Relaxed structures from a DFT study of Pb at the Σ9 (221)[1-10] symmetric tilt grain boundary in fcc Al

They can include metastable forms and reference structures, such as a clean host or a free molecule. Learned potentials proposed many of the starting structures, and made any amorphous part.

A periodic cell (Al159Pb), relaxed in r2SCAN with the first 24 atoms held:
160
Lattice="5.6493 8.4739 0 -5.6493 8.4739 0 0 0 27.4656" pbc="T T T"
Al -1.412 5.202 0.599
Al 1.412 5.202 0.599
Al -1.412 13.676 0.599
Al 1.412 13.676 0.599
Al -2.824 7.484 1.236
Al 0 7.484 1.236
Al 2.824 7.484 1.236
Al 0 15.958 1.236
Al -4.237 9.915 1.793
Al -1.412 9.915 1.793
Al 1.412 9.915 1.793
Al 4.237 9.915 1.793
Al -2.824 5.678 25.673
Al 0 5.678 25.673
Al 2.824 5.678 25.673
Al 0 14.152 25.673
Al -1.412 3.247 26.23
Al 1.412 3.247 26.23
Al -1.412 11.721 26.23
Al 1.412 11.721 26.23
Al 0 0.965 26.867
Al -2.825 9.439 26.867
Al 0 9.439 26.867
Al 2.825 9.439 26.867
Al -0.002 3.746 2.499
Al -2.827 12.221 2.501
Al -0.001 12.221 2.501
Al 2.822 12.221 2.499
Al -1.415 6.11 3.235
Al 1.411 6.112 3.236
Al -1.415 14.586 3.236
Al 1.41 14.586 3.237
Al -0.002 0.022 3.834
Al -2.828 8.495 3.832
Al -0.003 8.495 3.831
Al 2.821 8.497 3.834
Al -1.417 2.354 4.513
Al 1.407 2.355 4.511
Al -1.418 10.829 4.51
Al 1.409 10.829 4.511
Al -2.828 4.701 5.184
Al -0.005 4.701 5.184
Al 2.82 4.703 5.187
Al -0.005 13.177 5.187
Al -4.243 7.082 5.843
Al -1.421 7.079 5.841
Al 1.404 7.083 5.843
Al 4.229 7.087 5.842
Al -0.008 0.963 6.505
Al -2.833 9.439 6.496
Al -0.009 9.438 6.496
Al 2.816 9.438 6.505
Al -1.422 3.313 7.181
Al 1.404 3.316 7.183
Al -1.422 11.799 7.18
Al 1.401 11.791 7.181
Al -2.839 5.656 7.842
Al -0.009 5.656 7.843
Al 2.815 5.664 7.842
Al -0.011 14.138 7.844
Al -4.25 8.038 8.484
Al -1.428 8.038 8.476
Al 1.395 8.04 8.485
Al 4.224 8.042 8.492
Al -2.832 10.398 9.146
Al -0.021 10.399 9.147
Al -0.01 1.927 9.168
Al 2.808 10.402 9.168
Al -1.427 4.244 9.868
Al 1.408 4.253 9.885
Al -1.428 12.731 9.876
Al 1.386 12.725 9.887
Al -2.83 6.627 10.44
Al -0.027 6.63 10.441
Al 2.79 6.644 10.46
Al -0.002 15.115 10.463
Al -4.223 9.005 11.119
Al -1.428 8.978 11.141
Al 1.365 9.005 11.116
Al 4.219 8.995 11.152
Al -0.017 2.81 11.916
Al -2.849 11.253 11.889
Al -0.004 11.253 11.886
Al 2.811 11.285 11.914
Al -1.43 5.251 12.479
Al 1.295 5.281 12.503
Al 1.491 13.755 12.504
Pb -1.433 13.833 12.931
Al -2.811 7.565 13.087
Al -0.056 7.565 13.088
Al 2.686 7.768 13.096
Al 0.098 16.24 13.094
Al 1.431 3.244 14.309
Al -1.42 3.276 14.318
Al 1.379 11.717 14.308
Al -1.42 11.47 14.37
Al -0.021 1.016 15.054
Al -2.881 9.36 15.051
Al 0.04 9.358 15.051
Al 2.832 9.489 15.055
Al -4.262 6.972 15.494
Al -1.423 6.973 15.509
Al 1.416 6.971 15.499
Al 4.226 7.069 15.565
Al -2.843 4.694 16.242
Al 0.003 4.694 16.242
Al 2.837 4.678 16.239
Al -0.028 13.151 16.24
Al 1.412 2.348 17.009
Al -1.42 2.365 17.02
Al -1.421 10.778 17.024
Al 1.395 10.822 17.008
Al -2.835 8.407 17.607
Al -0.004 8.407 17.607
Al 2.812 8.436 17.609
Al -0.002 16.909 17.609
Al -1.418 6.09 18.263
Al 1.413 6.09 18.262
Al -1.418 14.57 18.268
Al 1.398 14.564 18.26
Al -2.829 12.231 18.949
Al -0.012 12.231 18.95
Al -0.003 3.765 18.954
Al 2.814 12.24 18.955
Al -1.418 9.849 19.628
Al -4.242 9.857 19.62
Al 1.405 9.858 19.621
Al 4.231 9.86 19.622
Al -2.83 7.504 20.279
Al -0.004 7.504 20.279
Al 2.82 7.508 20.278
Al -0.005 15.98 20.277
Al -1.417 5.164 20.948
Al 1.409 5.163 20.946
Al -1.417 13.637 20.947
Al 1.407 13.639 20.947
Al -0.002 2.813 21.609
Al -2.826 11.288 21.61
Al -0.002 11.289 21.609
Al 2.822 11.289 21.608
Al -4.237 8.915 22.277
Al -1.412 8.914 22.279
Al 1.412 8.915 22.277
Al 4.236 8.915 22.277
Al -2.828 6.574 22.949
Al -0.003 6.575 22.95
Al 2.822 6.576 22.949
Al -0.004 15.049 22.949
Al -1.413 4.243 23.628
Al 1.411 4.242 23.629
Al -1.413 12.717 23.628
Al 1.411 12.718 23.628
Al 0 1.866 24.226
Al -2.824 10.341 24.226
Al 0.002 10.34 24.224
Al 2.825 10.342 24.225
Al -4.237 7.98 24.964
Al -1.413 7.978 24.964
Al 1.412 7.979 24.963
Al 4.236 7.98 24.964

A periodic cell (Al159Pb), relaxed in r2SCAN with the first 24 atoms held:
160
Lattice="5.6493 8.4739 0 -5.6493 8.4739 0 0 0 27.4656" pbc="T T T"
Al -1.412 5.202 0.599
Al 1.412 5.202 0.599
Al -1.412 13.676 0.599
Al 1.412 13.676 0.599
Al -2.824 7.484 1.236
Al 0 7.484 1.236
Al 2.824 7.484 1.236
Al 0 15.958 1.236
Al -4.237 9.915 1.793
Al -1.412 9.915 1.793
Al 1.412 9.915 1.793
Al 4.237 9.915 1.793
Al -2.824 5.678 25.673
Al 0 5.678 25.673
Al 2.824 5.678 25.673
Al 0 14.152 25.673
Al -1.412 3.247 26.23
Al 1.412 3.247 26.23
Al -1.412 11.721 26.23
Al 1.412 11.721 26.23
Al 0 0.965 26.867
Al -2.825 9.439 26.867
Al 0 9.439 26.867
Al 2.825 9.439 26.867
Al 0 3.737 2.498
Al -2.825 12.211 2.498
Al -0.001 12.211 2.497
Al 2.824 12.21 2.498
Al -1.413 6.093 3.229
Al 1.411 6.097 3.235
Al -1.413 14.571 3.235
Al 1.412 14.567 3.229
Al -2.826 8.473 3.826
Al -0.001 8.475 3.832
Al 2.823 8.473 3.836
Al 5.646 8.474 3.831
Al -1.415 2.325 4.512
Al 1.408 2.326 4.507
Al -1.413 10.801 4.506
Al 1.412 10.799 4.511
Al -2.825 4.664 5.177
Al -0.002 4.668 5.178
Al 2.822 4.672 5.179
Al 0 13.143 5.178
Al -4.243 7.041 5.825
Al -1.414 7.041 5.825
Al 1.408 7.047 5.847
Al 4.232 7.045 5.847
Al -0.009 0.919 6.507
Al -2.83 9.387 6.48
Al -0.002 9.394 6.507
Al 2.82 9.391 6.512
Al -1.417 3.263 7.181
Al 1.407 3.267 7.167
Al -1.416 11.742 7.165
Al 1.406 11.737 7.18
Al -2.833 5.601 7.825
Al -0.002 5.601 7.834
Al 2.818 5.612 7.838
Al -0.012 14.074 7.833
Al -4.255 7.957 8.45
Al -1.415 7.958 8.451
Al 1.406 7.984 8.509
Al 4.224 7.984 8.51
Al -2.834 10.302 9.104
Al -0.008 1.869 9.179
Al -0.008 10.343 9.181
Al 2.817 10.335 9.182
Al -1.432 4.193 9.86
Al 1.397 4.186 9.851
Al -1.414 12.66 9.852
Al 1.413 12.666 9.86
Al -2.835 6.549 10.434
Al 0.013 6.526 10.446
Al -0.034 15.001 10.445
Al 2.814 6.546 10.485
Al -4.339 8.792 11.061
Al -1.332 8.792 11.059
Al 1.418 8.935 11.19
Al 4.208 8.936 11.189
Al -0.117 2.806 11.929
Al 0.097 11.279 11.934
Al 2.815 11.258 11.938
Pb -2.835 10.959 12.138
Al -1.446 5.258 12.489
Al 1.364 5.262 12.52
Al -1.385 13.738 12.522
Al 1.424 13.734 12.488
Al -0.021 7.541 13.123
Al 2.811 7.526 13.133
Al -2.838 7.578 13.104
Al -0.007 16.016 13.124
Al -1.437 3.328 14.357
Al 1.424 11.804 14.357
Al 1.325 3.411 14.463
Al -1.338 11.886 14.462
Al -0.01 1.037 14.96
Al -2.834 9.524 15.029
Al -0.009 9.513 14.956
Al 2.815 9.496 14.963
Al -4.24 7.084 15.519
Al -1.432 7.084 15.521
Al 1.396 7.063 15.523
Al 4.23 7.064 15.523
Al -2.833 4.777 16.274
Al -0.042 4.793 16.319
Al 2.817 4.783 16.313
Al 0.026 13.267 16.32
Al -1.427 2.395 16.994
Al 1.395 2.403 17.023
Al -1.417 10.876 17.023
Al 1.404 10.868 16.994
Al -0.008 0.019 17.578
Al -2.833 8.493 17.601
Al -0.009 8.493 17.576
Al 2.815 8.489 17.577
Al -1.426 6.169 18.293
Al 1.403 6.168 18.291
Al -1.417 14.641 18.291
Al 1.412 14.643 18.293
Al -0.015 3.811 18.965
Al -2.833 12.287 18.965
Al -0.003 12.285 18.965
Al 2.816 12.283 18.954
Al -4.247 9.906 19.625
Al -1.418 9.906 19.625
Al 1.405 9.906 19.613
Al 4.229 9.905 19.614
Al -2.83 7.56 20.288
Al -0.006 7.56 20.279
Al 2.819 7.56 20.279
Al -0.005 16.034 20.281
Al -1.419 5.206 20.953
Al 1.407 5.205 20.953
Al -1.417 13.68 20.954
Al 1.408 13.678 20.954
Al -0.005 2.85 21.613
Al -2.828 11.324 21.614
Al -0.002 11.323 21.613
Al 2.821 11.323 21.609
Al -4.239 8.948 22.28
Al -1.413 8.948 22.28
Al 1.412 8.947 22.277
Al 4.235 8.948 22.277
Al -0.004 6.603 22.949
Al 2.821 6.603 22.949
Al -0.004 15.077 22.949
Al -2.828 6.603 22.951
Al -1.414 4.263 23.63
Al 1.409 4.263 23.63
Al -1.415 12.739 23.631
Al 1.411 12.738 23.63
Al -0.001 1.883 24.227
Al -2.824 10.356 24.227
Al 0 10.356 24.227
Al 2.825 10.357 24.226
Al -4.238 7.989 24.964
Al -1.413 7.988 24.965
Al 1.412 7.989 24.963
Al 4.236 7.988 24.964

A periodic cell (Al159Pb), relaxed in r2SCAN with the first 24 atoms held:
160
Lattice="5.6493 8.4739 0 -5.6493 8.4739 0 0 0 27.4656" pbc="T T T"
Al -1.412 5.202 0.599
Al 1.412 5.202 0.599
Al -1.412 13.676 0.599
Al 1.412 13.676 0.599
Al -2.824 7.484 1.236
Al 0 7.484 1.236
Al 2.824 7.484 1.236
Al 0 15.958 1.236
Al -4.237 9.915 1.793
Al -1.412 9.915 1.793
Al 1.412 9.915 1.793
Al 4.237 9.915 1.793
Al -2.824 5.678 25.673
Al 0 5.678 25.673
Al 2.824 5.678 25.673
Al 0 14.152 25.673
Al -1.412 3.247 26.23
Al 1.412 3.247 26.23
Al -1.412 11.721 26.23
Al 1.412 11.721 26.23
Al 0 0.965 26.867
Al -2.825 9.439 26.867
Al 0 9.439 26.867
Al 2.825 9.439 26.867
Al -0.002 3.74 2.494
Al -2.826 12.213 2.49
Al 0.001 12.216 2.495
Al 2.823 12.216 2.496
Al -1.415 6.1 3.232
Al 1.41 6.099 3.227
Al -1.412 14.573 3.228
Al 1.412 14.575 3.233
Al -0.001 0.005 3.827
Al -2.827 8.478 3.83
Al -0.003 8.479 3.827
Al 2.822 8.48 3.824
Al -1.415 2.335 4.501
Al 1.41 2.333 4.5
Al -1.416 10.807 4.5
Al 1.409 10.81 4.501
Al -2.826 4.681 5.176
Al -0.003 4.677 5.173
Al 2.823 4.676 5.162
Al -0.001 13.154 5.174
Al -4.24 7.055 5.841
Al -1.418 7.054 5.841
Al 1.406 7.054 5.828
Al 4.234 7.054 5.827
Al -0.003 0.929 6.488
Al -2.83 9.4 6.496
Al -0.01 9.404 6.487
Al 2.817 9.407 6.485
Al -1.418 3.282 7.16
Al 1.409 3.276 7.153
Al -1.421 11.75 7.153
Al 1.404 11.757 7.16
Al -2.833 5.62 7.836
Al -0.009 5.62 7.831
Al 2.815 5.612 7.8
Al -0.008 14.096 7.831
Al -4.246 7.999 8.495
Al -1.424 8 8.495
Al 1.399 7.999 8.457
Al 4.23 8 8.457
Al 0.003 1.883 9.135
Al -0.026 10.356 9.136
Al 2.814 10.357 9.13
Al -2.836 10.342 9.161
Al -1.421 4.195 9.848
Al 1.398 4.181 9.823
Al -1.422 12.656 9.824
Al 1.4 12.669 9.849
Al -0.015 6.585 10.447
Al 2.813 6.551 10.364
Al -0.011 15.06 10.448
Al -2.837 6.577 10.453
Al 1.351 8.969 11.066
Al 4.271 8.967 11.067
Al -4.238 8.938 11.183
Al -1.438 8.94 11.184
Al -0.023 2.745 11.91
Al -2.838 11.236 11.908
Al -0.001 11.22 11.912
Al 2.813 11.23 11.885
Al 1.35 5.132 12.385
Al -1.375 13.607 12.387
Al -1.438 5.177 12.454
Al 1.413 13.65 12.454
Al -2.84 7.467 13.124
Al -0.13 7.474 13.128
Al 0.098 15.944 13.131
Pb 2.807 7.574 13.195
Al -1.422 3.257 14.327
Al 1.406 3.285 14.323
Al 1.411 11.731 14.328
Al -1.416 11.759 14.324
Al -0.007 0.985 14.979
Al -2.831 9.467 14.952
Al -0.008 9.458 14.98
Al 2.819 9.544 15.18
Al -4.23 7.047 15.559
Al -1.437 7.047 15.559
Al 1.346 7.075 15.706
Al 4.284 7.074 15.704
Al -0.011 4.734 16.25
Al -0.003 13.207 16.25
Al -2.831 4.729 16.251
Al 2.818 4.754 16.255
Al -1.395 2.405 17.043
Al 1.411 2.381 16.983
Al -1.428 10.855 16.983
Al 1.38 10.879 17.042
Al 0.012 0.021 17.63
Al -2.831 8.48 17.591
Al -0.025 8.496 17.631
Al 2.819 8.484 17.678
Al -1.418 6.138 18.28
Al 1.405 6.132 18.321
Al -1.415 14.606 18.32
Al 1.407 14.612 18.28
Al -2.831 12.268 18.948
Al 0.002 3.802 18.963
Al -0.014 12.274 18.964
Al 2.818 12.279 18.965
Al -4.236 9.904 19.626
Al -1.425 9.904 19.627
Al 1.402 9.903 19.647
Al 4.236 9.902 19.645
Al -2.829 7.545 20.281
Al -0.009 7.546 20.292
Al 2.821 7.545 20.309
Al 0.001 16.019 20.292
Al -1.415 5.196 20.958
Al 1.411 5.191 20.968
Al -1.418 13.665 20.967
Al 1.408 13.67 20.956
Al 0.001 2.845 21.619
Al -2.826 11.317 21.616
Al -0.004 11.319 21.62
Al 2.823 11.32 21.619
Al -4.236 8.94 22.282
Al -1.414 8.941 22.282
Al 1.41 8.94 22.29
Al 4.239 8.939 22.29
Al -2.828 6.598 22.953
Al -0.004 6.596 22.956
Al 2.822 6.595 22.962
Al -0.002 15.07 22.956
Al -1.414 4.26 23.634
Al 1.411 4.258 23.636
Al -1.414 12.731 23.637
Al 1.411 12.734 23.634
Al 0.002 1.879 24.231
Al -2.824 10.352 24.229
Al -0.001 10.353 24.231
Al 2.826 10.353 24.23
Al -4.236 7.985 24.967
Al -1.414 7.986 24.967
Al 1.411 7.985 24.971
Al 4.237 7.984 24.97

A periodic cell (Al159Pb), relaxed in r2SCAN with the first 24 atoms held:
160
Lattice="5.6493 8.4739 0 -5.6493 8.4739 0 0 0 27.4656" pbc="T T T"
Al -1.412 5.202 0.599
Al 1.412 5.202 0.599
Al -1.412 13.676 0.599
Al 1.412 13.676 0.599
Al -2.824 7.484 1.236
Al 0 7.484 1.236
Al 2.824 7.484 1.236
Al 0 15.958 1.236
Al -4.237 9.915 1.793
Al -1.412 9.915 1.793
Al 1.412 9.915 1.793
Al 4.237 9.915 1.793
Al -2.824 5.678 25.673
Al 0 5.678 25.673
Al 2.824 5.678 25.673
Al 0 14.152 25.673
Al -1.412 3.247 26.23
Al 1.412 3.247 26.23
Al -1.412 11.721 26.23
Al 1.412 11.721 26.23
Al 0 0.965 26.867
Al -2.825 9.439 26.867
Al 0 9.439 26.867
Al 2.825 9.439 26.867
Al -0.001 3.745 2.499
Al -2.827 12.22 2.5
Al 0 12.22 2.501
Al 2.824 12.219 2.501
Al -1.413 6.109 3.236
Al 1.411 6.11 3.239
Al -1.414 14.585 3.24
Al 1.411 14.584 3.239
Al -0.003 0.016 3.837
Al -2.828 8.49 3.834
Al -0.002 8.491 3.835
Al 2.824 8.491 3.836
Al -1.416 2.344 4.512
Al 1.406 2.346 4.508
Al -1.417 10.823 4.506
Al 1.411 10.82 4.51
Al -2.826 4.696 5.181
Al -0.004 4.696 5.18
Al 2.821 4.697 5.185
Al -0.002 13.169 5.186
Al -1.418 7.079 5.846
Al -4.241 7.076 5.856
Al 1.405 7.077 5.855
Al 4.23 7.077 5.854
Al -0.005 0.947 6.515
Al -2.832 9.427 6.497
Al -0.006 9.427 6.499
Al 2.814 9.42 6.515
Al -1.421 3.295 7.171
Al 1.399 3.303 7.169
Al -1.419 11.779 7.169
Al 1.408 11.774 7.17
Al -2.83 5.646 7.83
Al -0.013 5.645 7.832
Al 2.812 5.651 7.845
Al -0.007 14.126 7.844
Al -4.242 8.032 8.527
Al -1.425 8.021 8.489
Al 1.391 8.032 8.529
Al 4.224 8.024 8.514
Al -2.86 10.394 9.145
Al 0.01 10.393 9.148
Al -0.021 1.901 9.177
Al 2.822 10.375 9.176
Al -1.425 4.222 9.847
Al 1.383 4.237 9.828
Al -1.426 12.699 9.85
Al 1.417 12.713 9.83
Al -2.863 6.572 10.461
Al 0.011 6.571 10.46
Al 2.821 6.6 10.47
Al -0.027 15.074 10.468
Al -4.35 8.963 11.226
Al 1.497 8.97 11.229
Al 4.223 8.964 11.217
Pb -1.426 9.039 11.542
Al -0.039 2.82 11.906
Al 2.834 11.294 11.907
Al -2.929 11.436 11.888
Al 0.077 11.434 11.887
Al -1.428 5.216 12.464
Al 1.405 5.223 12.466
Al -1.427 13.711 12.496
Al 1.391 13.696 12.469
Al 2.821 7.485 13.152
Al -0.029 15.961 13.151
Al -2.928 7.347 13.29
Al 0.069 7.344 13.294
Al 1.4 3.24 14.322
Al -1.419 3.253 14.322
Al -1.42 11.699 14.302
Al 1.41 11.712 14.321
Al -0.011 0.967 14.983
Al -2.839 9.426 14.998
Al -0.005 9.425 14.999
Al 2.821 9.442 14.984
Al 4.226 7.01 15.544
Al -4.284 7.019 15.612
Al -1.423 7.025 15.601
Al 1.438 7.019 15.614
Al -2.836 4.706 16.242
Al -0.006 4.706 16.243
Al 2.822 4.691 16.236
Al -0.015 13.165 16.234
Al 1.401 2.345 16.988
Al -1.421 2.351 16.986
Al -1.422 10.818 16.988
Al 1.406 10.818 16.988
Al -2.836 8.449 17.61
Al -0.004 8.448 17.61
Al 2.826 8.452 17.604
Al 5.634 8.452 17.604
Al -1.418 6.105 18.28
Al 1.41 6.102 18.282
Al -1.418 14.577 18.267
Al 1.404 14.576 18.281
Al -0.008 3.768 18.941
Al -2.832 12.24 18.938
Al -0.007 12.24 18.938
Al 2.816 12.242 18.941
Al -4.245 9.871 19.615
Al -1.419 9.871 19.616
Al 1.407 9.871 19.616
Al 4.23 9.875 19.617
Al -2.83 7.518 20.278
Al -0.003 7.519 20.277
Al 2.822 7.518 20.276
Al -0.006 15.992 20.277
Al -1.416 5.17 20.947
Al 1.409 5.169 20.948
Al -1.416 13.642 20.944
Al 1.408 13.642 20.948
Al -0.002 2.824 21.605
Al -2.826 11.297 21.603
Al -0.003 11.296 21.604
Al 2.822 11.297 21.605
Al -4.238 8.923 22.274
Al -1.413 8.923 22.274
Al 1.412 8.922 22.274
Al 4.237 8.923 22.275
Al -2.828 6.581 22.948
Al -0.002 6.58 22.947
Al 2.823 6.581 22.947
Al -0.003 15.054 22.948
Al -1.413 4.247 23.628
Al 1.411 4.247 23.628
Al -1.413 12.72 23.628
Al 1.41 12.721 23.628
Al 0 1.87 24.223
Al -2.824 10.345 24.224
Al 0.001 10.344 24.223
Al 2.825 10.345 24.223
Al -4.237 7.98 24.961
Al -1.413 7.98 24.962
Al 1.412 7.98 24.96
Al 4.237 7.98 24.962

A periodic cell (Al159Pb), relaxed in r2SCAN with the first 24 atoms held:
160
Lattice="5.6493 8.4739 0 -5.6493 8.4739 0 0 0 27.4656" pbc="T T T"
Al -1.412 5.202 0.599
Al 1.412 5.202 0.599
Al -1.412 13.676 0.599
Al 1.412 13.676 0.599
Al -2.824 7.484 1.236
Al 0 7.484 1.236
Al 2.824 7.484 1.236
Al 0 15.958 1.236
Al -4.237 9.915 1.793
Al -1.412 9.915 1.793
Al 1.412 9.915 1.793
Al 4.237 9.915 1.793
Al -2.824 5.678 25.673
Al 0 5.678 25.673
Al 2.824 5.678 25.673
Al 0 14.152 25.673
Al -1.412 3.247 26.23
Al 1.412 3.247 26.23
Al -1.412 11.721 26.23
Al 1.412 11.721 26.23
Al 0 0.965 26.867
Al -2.825 9.439 26.867
Al 0 9.439 26.867
Al 2.825 9.439 26.867
Al -0.002 3.738 2.501
Al -2.827 12.212 2.498
Al -0.001 12.213 2.499
Al 2.824 12.212 2.501
Al -1.413 6.093 3.234
Al 1.409 6.098 3.233
Al -1.415 14.577 3.232
Al 1.413 14.572 3.233
Al -0.004 0.006 3.836
Al -2.828 8.479 3.828
Al -0.002 8.479 3.827
Al 2.823 8.481 3.835
Al -1.416 2.333 4.52
Al 1.407 2.333 4.518
Al -1.417 10.806 4.503
Al 1.409 10.807 4.517
Al -2.828 4.674 5.189
Al -0.002 4.674 5.189
Al 2.82 4.68 5.173
Al -0.001 13.155 5.173
Al -1.42 7.046 5.834
Al -4.243 7.052 5.839
Al 1.405 7.053 5.839
Al 4.231 7.06 5.838
Al -0.009 0.927 6.516
Al -2.835 9.389 6.489
Al -0.005 9.389 6.491
Al 2.817 9.4 6.517
Al -1.421 11.737 7.138
Al -1.42 3.275 7.192
Al 1.411 3.28 7.194
Al 1.396 11.755 7.194
Al -2.828 5.619 7.846
Al -0.015 5.62 7.846
Al 2.798 5.638 7.82
Al 0.007 14.112 7.821
Al -4.254 7.977 8.485
Al -1.424 7.972 8.476
Al 1.405 7.976 8.486
Al 4.225 7.983 8.515
Al -2.881 10.27 9.133
Al 0.032 10.269 9.134
Al -0.023 1.867 9.185
Al 2.826 10.339 9.188
Al -1.424 4.205 9.889
Al 1.306 4.199 9.888
Al 1.495 12.677 9.89
Pb -1.424 12.609 10.154
Al -2.831 6.597 10.471
Al -0.02 6.597 10.47
Al 2.777 6.672 10.514
Al 0.02 15.145 10.515
Al -1.425 8.931 11.143
Al -4.25 8.964 11.165
Al 1.4 8.964 11.162
Al 4.224 8.996 11.211
Al -0.003 2.795 11.968
Al 2.806 11.266 11.967
Al -2.871 11.03 12.239
Al 0.023 11.026 12.242
Al -1.424 5.235 12.496
Al 1.423 5.23 12.495
Al 1.378 13.707 12.496
Al -1.424 13.841 12.864
Al -2.836 7.533 13.111
Al -0.019 7.531 13.111
Al 2.775 7.608 13.131
Al 0.022 16.085 13.131
Al -1.421 3.316 14.363
Al 1.364 3.35 14.411
Al 1.444 11.821 14.411
Al -1.419 11.77 14.455
Al -0.019 1.026 15.001
Al -2.852 9.493 14.96
Al 0.007 9.492 14.96
Al 2.823 9.5 15
Al 4.225 7.046 15.497
Al -4.242 7.058 15.521
Al -1.425 7.068 15.516
Al 1.394 7.057 15.521
Al -2.821 4.77 16.29
Al -0.022 4.771 16.289
Al 2.808 4.766 16.294
Al -0.003 13.24 16.295
Al -1.425 2.389 17.01
Al 1.402 2.384 17.008
Al -1.424 10.844 17.011
Al 1.399 10.855 17.008
Al -2.835 8.476 17.58
Al -0.009 8.476 17.581
Al 2.817 8.472 17.587
Al 5.638 8.472 17.587
Al -1.42 6.153 18.286
Al 1.403 6.15 18.283
Al -1.42 14.623 18.277
Al 1.407 14.623 18.285
Al -0.009 3.8 18.959
Al -2.834 12.271 18.956
Al -0.009 12.271 18.956
Al 2.815 12.274 18.96
Al -4.246 9.893 19.618
Al -1.42 9.892 19.622
Al 1.406 9.894 19.619
Al 4.229 9.894 19.619
Al -2.832 7.549 20.278
Al -0.006 7.549 20.278
Al 2.819 7.546 20.279
Al -0.007 16.02 20.279
Al 1.407 5.196 20.949
Al -1.417 13.67 20.949
Al 1.406 13.669 20.949
Al -1.418 5.196 20.951
Al -0.003 2.84 21.611
Al -2.828 11.315 21.611
Al -0.003 11.315 21.612
Al 2.822 11.314 21.61
Al -4.239 8.938 22.278
Al -1.413 8.939 22.278
Al 1.411 8.939 22.277
Al 4.235 8.939 22.278
Al -2.83 6.595 22.947
Al -0.004 6.596 22.948
Al 2.821 6.596 22.95
Al -0.004 15.07 22.949
Al -1.414 4.259 23.63
Al 1.41 4.258 23.631
Al -1.414 12.733 23.629
Al 1.411 12.732 23.628
Al 0.001 1.879 24.227
Al -2.824 10.352 24.226
Al 0.001 10.353 24.225
Al 2.825 10.353 24.226
Al -4.238 7.985 24.964
Al -1.414 7.986 24.964
Al 1.412 7.986 24.963
Al 4.236 7.986 24.963
